Relaxed crystal structures

Zn3AsICl2 (Pm), relaxed in r2SCAN+rVV10:
{"group": "Pm", "cell": {"a": 6.708, "b": 4.097, "c": 6.793, "beta": 94.92}, "sites": [["Zn", "1a", 0, 0, 0], ["Zn", "1a", 0.2714, 0, 0.5118], ["Zn", "1b", 0.4524, 0.5, 0.9672], ["As", "1a", 0.3072, 0, 0.8601], ["I", "1b", 0.4873, 0.5, 0.376], ["Cl", "1a", 0.965, 0, 0.3335], ["Cl", "1b", 0.8082, 0.5, 0.9088]]}

Zn2GaSe3Br (Pm), relaxed in r2SCAN+rVV10:
{"group": "Pm", "cell": {"a": 6.789, "b": 3.892, "c": 6.458, "beta": 90.81}, "sites": [["Zn", "1a", 0, 0, 0], ["Zn", "1a", 0.3673, 0, 0.4675], ["Ga", "1b", 0.5334, 0.5, 0.0048], ["Se", "1a", 0.3484, 0, 0.8633], ["Se", "1b", 0.5532, 0.5, 0.3712], ["Br", "1a", 1.0219, 0, 0.3749], ["Se", "1b", 0.8467, 0.5, 0.8443]]}

Zn2GaSe3I (P1), relaxed in r2SCAN+rVV10:
{"group": "P1", "cell": {"a": 5.605, "b": 5.635, "c": 6.985, "alpha": 64.69, "beta": 65.96, "gamma": 88.43}, "sites": [["Ga", "1a", 0, 0, 0], ["Zn", "1a", 0.556, 0.5529, -0.0011], ["Zn", "1a", 0.7123, 0.2881, 0.5546], ["I", "1a", 0.1349, 0.1285, 0.2804], ["Se", "1a", 0.6147, 0.6652, 0.2768], ["Se", "1a", 0.3808, 0.8908, 0.7557], ["Se", "1a", 0.915, 0.4104, 0.7536]]}

Zn2GaSe3Br (P1), relaxed in r2SCAN+rVV10:
{"group": "P1", "cell": {"a": 5.54, "b": 7.876, "c": 8.691, "alpha": 115.84, "beta": 89.94, "gamma": 90.21}, "sites": [["Ga", "1a", 0, 0.25, 0.5], ["Ga", "1a", 0.0183, 0.5323, -0.0006], ["Zn", "1a", 0.4908, 0.9051, 0.2587], ["Zn", "1a", 0.525, 0.3845, 0.2614], ["Zn", "1a", 0.516, 0.6229, 0.7627], ["Zn", "1a", 0.0171, 0.7737, 0.5043], ["Br", "1a", 0.2537, 0.2743, 1.0059], ["Br", "1a", 0.7452, 0.8829, 0.7497], ["Se", "1a", 0.756, 0.3648, 0.7593], ["Se", "1a", 0.2546, 0.5104, 0.5064], ["Se", "1a", 0.7571, 0.644, 0.2507], ["Se", "1a", 0.2468, 0.7854, 0], ["Se", "1a", 0.2739, 0.0298, 0.5275], ["Se", "1a", 0.778, 0.1298, 0.2377]]}

Zn2GaSe3Br (P1), relaxed in r2SCAN+rVV10:
{"group": "P1", "cell": {"a": 6.791, "b": 6.84, "c": 7.8, "alpha": 89.86, "beta": 73.5, "gamma": 99.47}, "sites": [["Ga", "1a", 0, 0.5, 0.25], ["Ga", "1a", 0.007, 0.4814, 0.7624], ["Zn", "1a", 0.5208, 0.2613, 0.6237], ["Zn", "1a", 0.5349, 0.7312, 0.3715], ["Zn", "1a", 0.008, 0.008, 0.5236], ["Zn", "1a", 0.5177, 0.7229, 0.8751], ["Br", "1a", 0.1417, 0.1934, 0.2244], ["Br", "1a", 0.6287, 0.9344, 0.0964], ["Se", "1a", 0.6347, 0.4116, 0.3237], ["Se", "1a", 0.1419, 0.6852, 0.4716], ["Se", "1a", 0.6336, 0.9319, 0.5979], ["Se", "1a", 0.1413, 0.1796, 0.7438], ["Se", "1a", 0.6379, 0.4124, 0.8645], ["Se", "1a", 0.1345, 0.6964, 0.972]]}

Zn2GaSe3I (P1), relaxed in r2SCAN+rVV10:
{"group": "P1", "cell": {"a": 5.614, "b": 7.993, "c": 8.905, "alpha": 116.53, "beta": 90.05, "gamma": 89.74}, "sites": [["Ga", "1a", 0, 0.25, 0.5], ["Ga", "1a", 0.5058, 0.6182, 0.7639], ["Zn", "1a", 0.5033, 0.9021, 0.2576], ["Zn", "1a", 0.5423, 0.3865, 0.2628], ["Zn", "1a", 0.0152, 0.5351, 0.0027], ["Zn", "1a", 0.0289, 0.7689, 0.4875], ["I", "1a", 0.2619, 0.2557, 1.0009], ["I", "1a", 0.7527, 0.8926, 0.7592], ["Se", "1a", 0.7575, 0.3703, 0.7537], ["Se", "1a", 0.262, 0.5087, 0.5067], ["Se", "1a", 0.7593, 0.6448, 0.2527], ["Se", "1a", 0.2591, 0.7811, 1.0015], ["Se", "1a", 0.2739, 0.0285, 0.5189], ["Se", "1a", 0.7849, 0.1299, 0.2441]]}

Zn2GaSe3Br (P1), relaxed in r2SCAN+rVV10:
{"group": "P1", "cell": {"a": 5.538, "b": 15.741, "c": 8.702, "alpha": 115.87, "beta": 90, "gamma": 89.92}, "sites": [["Ga", "1a", 0, 0.125, 0.5], ["Ga", "1a", 0.5187, 0.3123, 0.7643], ["Ga", "1a", 0.0107, 0.6277, 0.5025], ["Ga", "1a", 0.0274, 0.7683, 1.0017], ["Zn", "1a", 0.5066, 0.4524, 0.2578], ["Zn", "1a", 0.0327, 0.2663, 0.0033], ["Zn", "1a", 0.5356, 0.1933, 0.2547], ["Zn", "1a", 0.0245, 0.388, 0.4978], ["Zn", "1a", 0.4965, 0.9556, 0.2608], ["Zn", "1a", 0.5349, 0.6933, 0.2616], ["Zn", "1a", 0.5245, 0.8141, 0.7647], ["Zn", "1a", 0.0237, 0.8877, 0.5041], ["Br", "1a", 0.2681, 0.1353, 0.0075], ["Br", "1a", 0.7513, 0.4404, 0.7527], ["Br", "1a", 0.2629, 0.6386, 0.0067], ["Br", "1a", 0.7535, 0.9435, 0.7506], ["Se", "1a", 0.759, 0.1852, 0.7585], ["Se", "1a", 0.2636, 0.2563, 0.5071], ["Se", "1a", 0.7652, 0.3234, 0.2526], ["Se", "1a", 0.2608, 0.3952, 0.9986], ["Se", "1a", 0.2777, 0.0166, 0.5298], ["Se", "1a", 0.7872, 0.0658, 0.2368], ["Se", "1a", 0.766, 0.6845, 0.7611], ["Se", "1a", 0.2653, 0.757, 0.5075], ["Se", "1a", 0.7635, 0.8236, 0.2515], ["Se", "1a", 0.2539, 0.8947, 0.0017], ["Se", "1a", 0.2831, 0.5158, 0.5264], ["Se", "1a", 0.7909, 0.5666, 0.2403]]}

Zn2GaSe3Br (P1), relaxed in r2SCAN+rVV10:
{"group": "P1", "cell": {"a": 5.537, "b": 7.874, "c": 17.401, "alpha": 115.88, "beta": 89.98, "gamma": 89.92}, "sites": [["Ga", "1a", 0, 0.25, 0.25], ["Ga", "1a", 0.5205, 0.6235, 0.3838], ["Ga", "1a", 0.0156, 0.2526, 0.7496], ["Ga", "1a", 0.0285, 0.534, 0.9976], ["Zn", "1a", 0.5109, 0.9056, 0.6293], ["Zn", "1a", 0.0376, 0.5337, 0.5043], ["Zn", "1a", 0.4976, 0.9078, 0.1295], ["Zn", "1a", 0.5397, 0.3843, 0.128], ["Zn", "1a", 0.0301, 0.7729, 0.2492], ["Zn", "1a", 0.535, 0.3864, 0.6288], ["Zn", "1a", 0.528, 0.6257, 0.8791], ["Zn", "1a", 0.0222, 0.7757, 0.7508], ["Br", "1a", 0.2747, 0.2696, 0.5016], ["Br", "1a", 0.751, 0.877, 0.3732], ["Br", "1a", 0.263, 0.276, 0.004], ["Br", "1a", 0.7601, 0.8875, 0.8779], ["Se", "1a", 0.764, 0.3697, 0.3793], ["Se", "1a", 0.2681, 0.5101, 0.2529], ["Se", "1a", 0.7681, 0.6456, 0.1248], ["Se", "1a", 0.2612, 0.7904, 0.499], ["Se", "1a", 0.2798, 0.0328, 0.2647], ["Se", "1a", 0.7896, 0.1288, 0.1174], ["Se", "1a", 0.7665, 0.3668, 0.8793], ["Se", "1a", 0.2655, 0.5134, 0.753], ["Se", "1a", 0.7654, 0.6461, 0.6263], ["Se", "1a", 0.2593, 0.7868, 0.0001], ["Se", "1a", 0.285, 0.0295, 0.7626], ["Se", "1a", 0.7927, 0.1331, 0.6196]]}

Zn2GaSe3Br (P1), relaxed in LDA:
{"group": "P1", "cell": {"a": 5.448, "b": 7.76, "c": 17.138, "alpha": 115.93, "beta": 89.98, "gamma": 89.91}, "sites": [["Ga", "1a", 0, 0.25, 0.25], ["Ga", "1a", 0.5191, 0.6263, 0.3849], ["Ga", "1a", 0.0147, 0.2526, 0.7497], ["Ga", "1a", 0.0274, 0.5344, 0.9975], ["Zn", "1a", 0.5098, 0.9063, 0.6295], ["Zn", "1a", 0.0366, 0.5342, 0.5038], ["Zn", "1a", 0.4975, 0.9084, 0.1295], ["Zn", "1a", 0.5394, 0.3835, 0.1279], ["Zn", "1a", 0.0301, 0.7754, 0.2499], ["Zn", "1a", 0.5355, 0.3854, 0.6284], ["Zn", "1a", 0.5279, 0.6272, 0.8799], ["Zn", "1a", 0.0237, 0.777, 0.7513], ["Br", "1a", 0.2754, 0.2691, 0.5005], ["Br", "1a", 0.7519, 0.8822, 0.3745], ["Br", "1a", 0.2644, 0.2737, 0.0031], ["Br", "1a", 0.7603, 0.8901, 0.8788], ["Se", "1a", 0.7598, 0.3673, 0.3802], ["Se", "1a", 0.2675, 0.5117, 0.2528], ["Se", "1a", 0.7658, 0.6472, 0.1258], ["Se", "1a", 0.2543, 0.7969, 0.5005], ["Se", "1a", 0.2857, 0.0348, 0.2666], ["Se", "1a", 0.7926, 0.1259, 0.1149], ["Se", "1a", 0.7595, 0.3634, 0.8793], ["Se", "1a", 0.2668, 0.5146, 0.7531], ["Se", "1a", 0.7651, 0.6469, 0.6266], ["Se", "1a", 0.2557, 0.7921, 0.0002], ["Se", "1a", 0.2904, 0.0316, 0.7647], ["Se", "1a", 0.7956, 0.1299, 0.6171]]}

Zn2GaSe3Cl (P1), relaxed in LDA:
{"group": "P1", "cell": {"a": 5.414, "b": 7.712, "c": 16.82, "alpha": 114.87, "beta": 90.03, "gamma": 89.87}, "sites": [["Ga", "1a", 0, 0.25, 0.25], ["Ga", "1a", 0.5266, 0.6273, 0.3844], ["Ga", "1a", 0.0158, 0.252, 0.7497], ["Ga", "1a", 0.035, 0.539, 0.9978], ["Zn", "1a", 0.5097, 0.9113, 0.6294], ["Zn", "1a", 0.0465, 0.5383, 0.5045], ["Zn", "1a", 0.4965, 0.9134, 0.1296], ["Zn", "1a", 0.5377, 0.3866, 0.1253], ["Zn", "1a", 0.028, 0.7762, 0.2521], ["Zn", "1a", 0.5343, 0.3878, 0.6254], ["Zn", "1a", 0.5372, 0.6284, 0.8789], ["Zn", "1a", 0.0217, 0.778, 0.7537], ["Cl", "1a", 0.2801, 0.2929, 0.5055], ["Cl", "1a", 0.753, 0.8606, 0.3679], ["Cl", "1a", 0.2659, 0.3001, 0.009], ["Cl", "1a", 0.7646, 0.8707, 0.873], ["Se", "1a", 0.7633, 0.3671, 0.3823], ["Se", "1a", 0.2697, 0.5112, 0.2522], ["Se", "1a", 0.7677, 0.652, 0.1256], ["Se", "1a", 0.257, 0.8033, 0.498], ["Se", "1a", 0.2868, 0.0351, 0.2689], ["Se", "1a", 0.7942, 0.1296, 0.1127], ["Se", "1a", 0.7626, 0.3623, 0.8813], ["Se", "1a", 0.2694, 0.5138, 0.7524], ["Se", "1a", 0.7677, 0.6515, 0.6264], ["Se", "1a", 0.2588, 0.7977, -0.0023], ["Se", "1a", 0.2928, 0.0315, 0.767], ["Se", "1a", 0.7985, 0.1333, 0.6149]]}

Zn2GaSe3Cl (P1), relaxed in LDA:
{"group": "P1", "cell": {"a": 6.687, "b": 6.615, "c": 7.654, "alpha": 89.72, "beta": 72.8, "gamma": 100.03}, "sites": [["Zn", "1a", 0, 0.5, 0.25], ["Zn", "1a", 0.0157, 0.5117, 0.7574], ["Ga", "1a", 0.497, 0.2687, 0.629], ["Zn", "1a", 0.5097, 0.731, 0.3712], ["Zn", "1a", 0.0311, 0.0302, 0.5055], ["Ga", "1a", 0.4899, 0.7308, 0.8819], ["Cl", "1a", 0.1225, 0.1966, 0.2277], ["Cl", "1a", 0.6324, 0.914, 0.0834], ["Se", "1a", 0.6207, 0.409, 0.3232], ["Se", "1a", 0.1334, 0.6996, 0.466], ["Se", "1a", 0.6382, 0.9436, 0.5934], ["Se", "1a", 0.1223, 0.1841, 0.7555], ["Se", "1a", 0.626, 0.4211, 0.8689], ["Se", "1a", 0.123, 0.7251, 0.9792]]}

Zn2GaSe3Br (P1), relaxed in LDA:
{"group": "P1", "cell": {"a": 5.451, "b": 15.463, "c": 8.601, "alpha": 116.17, "beta": 90.02, "gamma": 89.82}, "sites": [["Ga", "1a", 0, 0.125, 0.5], ["Ga", "1a", 0.5149, 0.3123, 0.7639], ["Ga", "1a", -0.0021, 0.6272, 0.5043], ["Ga", "1a", 0.4991, 0.9464, 0.2529], ["Zn", "1a", 0.5001, 0.4533, 0.2569], ["Zn", "1a", 0.0279, 0.2648, 0.0003], ["Zn", "1a", 0.5263, 0.1904, 0.2489], ["Zn", "1a", 0.0161, 0.3881, 0.4938], ["Zn", "1a", 0.03, 0.7633, -0.0066], ["Zn", "1a", 0.5197, 0.6894, 0.2575], ["Zn", "1a", 0.527, 0.8133, 0.7662], ["Zn", "1a", 0.0154, 0.8844, 0.5044], ["Br", "1a", 0.2593, 0.1305, 0.001], ["Br", "1a", 0.7479, 0.4406, 0.7508], ["Br", "1a", 0.2662, 0.6331, 0.0036], ["Br", "1a", 0.7585, 0.9465, 0.757], ["Se", "1a", 0.7517, 0.1806, 0.7559], ["Se", "1a", 0.2588, 0.2552, 0.5025], ["Se", "1a", 0.7568, 0.3205, 0.2476], ["Se", "1a", 0.2495, 0.3957, 0.9976], ["Se", "1a", 0.2833, 0.0134, 0.5269], ["Se", "1a", 0.7842, 0.061, 0.2311], ["Se", "1a", 0.754, 0.681, 0.7588], ["Se", "1a", 0.2621, 0.7568, 0.5106], ["Se", "1a", 0.7614, 0.8199, 0.2513], ["Se", "1a", 0.2526, 0.8978, 0.0033], ["Se", "1a", 0.2816, 0.5148, 0.527], ["Se", "1a", 0.7909, 0.5639, 0.2333]]}
